Relaxed point defects in PtBe (P213)

Each is one defect in a periodic cell, named by the atoms that it adds and removes. Nearby atoms may have rearranged, and its site needn't be the most stable one. Unless it was free, the lattice is the bulk crystal's, which may come from another functional.

One interstitial H atom (Be8HPt8), relaxed in r2SCAN with the lattice free:
17
Lattice="4.5675 0.023 -4.5675 0.023 4.5675 4.5675 4.5675 -4.5675 0.023" pbc="T T T"
Be 6.406 -2.694 -2.678
Pt 6.346 -0.489 -1.766
Be 4.134 0.441 -1.845
Be 4.959 -1.923 -0.498
Pt 2.773 1.802 -0.484
Be 4.989 2.736 -0.413
Be 7.377 -0.385 0.381
Be 2.701 -0.415 0.45
Pt 0.496 0.497 0.51
Pt 5.049 0.527 0.499
H 5.624 -1.049 1.255
Pt 4.047 -1.805 1.83
Pt 4.078 2.796 1.793
Be 1.93 1.765 1.897
Be 4.13 0.444 2.749
Pt 1.812 4.093 2.809
Pt 2.784 1.791 4.095
